Relaxed structures: SrLaTi2O6

One point defect at a time was put into SrLaTi2O6: La-on-Sr antisite; Sr-on-La antisite. The perfect cell has 40 atoms. Its lattice was held, and the atoms relaxed.

A neutral La-on-Sr antisite in SrLaTi2O6 (Pmn21), 40-atom cell, relaxed in r2SCAN:
40
Lattice="0 5.5443 -5.5499 0 -5.5443 -5.5499 -7.8362 -5.5443 0" pbc="T T T"
O -6.134 -5.681 -9.584
O -1.702 -0.137 -9.584
O -3.923 -4.181 -8.646
Ti -5.88 -4.16 -8.325
La 0 -1.514 -8.343
Sr -3.914 -1.288 -8.317
Ti -1.956 1.384 -8.325
O 0 1.432 -8.095
O -2.149 -2.654 -7.065
O -5.692 -2.644 -7.074
O -5.668 -5.396 -6.797
O -2.177 -5.37 -6.77
O -2.168 0.149 -6.797
O -5.659 0.175 -6.77
O 0 -1.394 -5.865
O 0 4.245 -5.888
Ti -5.868 -6.924 -5.564
La -3.939 -4.036 -5.576
Ti -5.868 -1.39 -5.559
Ti -1.968 -1.38 -5.564
Sr 0 1.279 -5.561
La -3.898 1.508 -5.576
La 0 -4.268 -5.537
O -3.916 -6.975 -5.296
O -3.92 -1.431 -5.296
O -6.103 -8.467 -4.322
O -6.097 -2.892 -4.287
O -1.734 -2.922 -4.322
O -1.739 2.652 -4.287
O -6.098 -5.702 -4.012
O -1.739 -0.158 -4.012
O -3.913 -4.181 -3.096
Ti -5.867 -4.159 -2.786
La 0 -1.497 -2.808
Sr -3.923 -1.288 -2.767
Ti -1.969 1.385 -2.786
O 0 1.405 -2.459
O -5.688 -2.654 -1.515
O -2.144 -2.644 -1.524
Ti -1.968 -1.39 -0.009

A neutral La-on-Sr antisite in SrLaTi2O6 (Pmn21), 40-atom cell, relaxed in PBEsol:
40
Lattice="0 5.5132 -5.5183 0 -5.5132 -5.5183 -7.7933 -5.5132 0" pbc="T T T"
O -6.111 -5.663 -9.516
O -1.682 -0.149 -9.516
O -3.901 -4.164 -8.605
Ti -5.847 -4.137 -8.279
La 0 -1.528 -8.295
Sr -3.892 -1.266 -8.269
Ti -1.946 1.376 -8.279
O 0 1.433 -8.043
O -5.655 -2.616 -7.047
O -2.143 -2.625 -7.038
O -5.632 -5.351 -6.745
O -2.17 -5.324 -6.716
O -5.624 0.189 -6.716
O -2.161 0.162 -6.745
O 0 4.226 -5.863
O 0 -1.384 -5.837
Ti -5.837 -6.886 -5.533
La 0 -4.261 -5.501
La -3.918 -3.994 -5.547
Ti -5.838 -1.381 -5.527
Ti -1.956 -1.373 -5.533
Sr 0 1.255 -5.53
La -3.876 1.519 -5.547
O -3.894 -6.94 -5.259
O -3.899 -1.426 -5.259
O -6.071 -8.433 -4.312
O -6.07 -2.889 -4.276
O -1.722 -2.92 -4.312
O -1.724 2.625 -4.276
O -6.071 -5.685 -3.975
O -1.722 -0.172 -3.975
O -3.892 -4.164 -3.086
Ti -5.837 -4.137 -2.769
La 0 -1.507 -2.795
Sr -3.902 -1.266 -2.751
Ti -1.957 1.376 -2.769
O 0 1.402 -2.437
O -5.65 -2.625 -1.52
O -2.139 -2.616 -1.528
Ti -1.955 -1.381 -0.009

A neutral Sr-on-La antisite in SrLaTi2O6 (Pmn21), 40-atom cell, relaxed in r2SCAN (doubtful: the result may have an error that comes from the set-up or the analysis):
40
Lattice="0 5.5443 -5.5499 0 -5.5443 -5.5499 -7.8362 -5.5443 0" pbc="T T T"
O -6.044 -5.647 -9.616
O -1.793 -0.103 -9.616
O -3.918 -4.151 -8.621
La 0 -1.442 -8.374
Ti -5.885 -4.155 -8.334
Sr -3.931 -1.337 -8.321
O 0 1.322 -8.104
O -5.701 -2.724 -6.994
O -2.141 -2.702 -7.016
O -5.644 -5.449 -6.85
O -2.192 0.096 -6.85
O -2.179 -5.436 -6.836
O -5.658 0.108 -6.836
O 0 -1.35 -5.877
O 0 4.196 -5.767
Sr 0 -4.199 -5.553
La -3.924 -4.088 -5.564
Ti -5.887 -1.385 -5.561
Sr 0 1.332 -5.554
La -3.912 1.456 -5.564
Ti -5.872 -6.928 -5.55
Ti -1.964 -1.383 -5.55
O -3.915 -6.984 -5.328
O -3.921 -1.44 -5.328
O -6.042 -8.404 -4.256
O -1.794 -2.86 -4.256
O -6.065 -2.834 -4.23
O -1.771 2.71 -4.23
O -6.026 -5.612 -4.103
O -1.81 -0.068 -4.103
O -3.918 -4.151 -3.071
Ti -5.884 -4.164 -2.787
Ti -1.951 -4.155 -2.785
Sr 0 -1.439 -2.795
Sr -3.906 -1.337 -2.771
Ti -1.953 1.38 -2.787
O 0 1.431 -2.554
O -5.696 -2.702 -1.466
O -2.136 -2.724 -1.444
Ti -1.949 -1.385 -0.011

A neutral Sr-on-La antisite in SrLaTi2O6 (Pmn21), 40-atom cell, relaxed in PBEsol (doubtful: the result may have an error that comes from the set-up or the analysis):
40
Lattice="0 5.5132 -5.5183 0 -5.5132 -5.5183 -7.7933 -5.5132 0" pbc="T T T"
O -6.024 -5.644 -9.533
O -1.77 -0.131 -9.533
O -3.897 -4.137 -8.586
Ti -5.852 -4.134 -8.287
La 0 -1.459 -8.332
Sr -3.91 -1.308 -8.272
O 0 1.323 -8.045
O -5.657 -2.684 -6.978
O -2.14 -2.661 -7.002
O -5.6 -5.391 -6.784
O -2.177 -5.38 -6.771
O -5.616 0.133 -6.771
O -2.193 0.122 -6.784
O 0 -1.339 -5.86
O 0 4.177 -5.747
Ti -5.841 -6.888 -5.519
Sr 0 -4.195 -5.52
La -3.903 -4.036 -5.535
Ti -5.854 -1.376 -5.529
Ti -1.953 -1.374 -5.519
Sr 0 1.304 -5.522
La -3.89 1.477 -5.535
O -3.894 -6.952 -5.284
O -3.899 -1.439 -5.284
O -6.016 -8.383 -4.258
O -1.778 -2.87 -4.258
O -6.039 -2.845 -4.233
O -1.754 2.669 -4.233
O -6.009 -5.608 -4.054
O -1.784 -0.094 -4.054
O -3.897 -4.137 -3.068
Ti -5.85 -4.141 -2.772
Ti -1.941 -4.134 -2.768
Sr 0 -1.456 -2.779
Sr -3.884 -1.308 -2.754
Ti -1.943 1.372 -2.772
O 0 1.436 -2.525
O -5.653 -2.661 -1.484
O -2.136 -2.684 -1.46
Ti -1.94 -1.376 -0.011
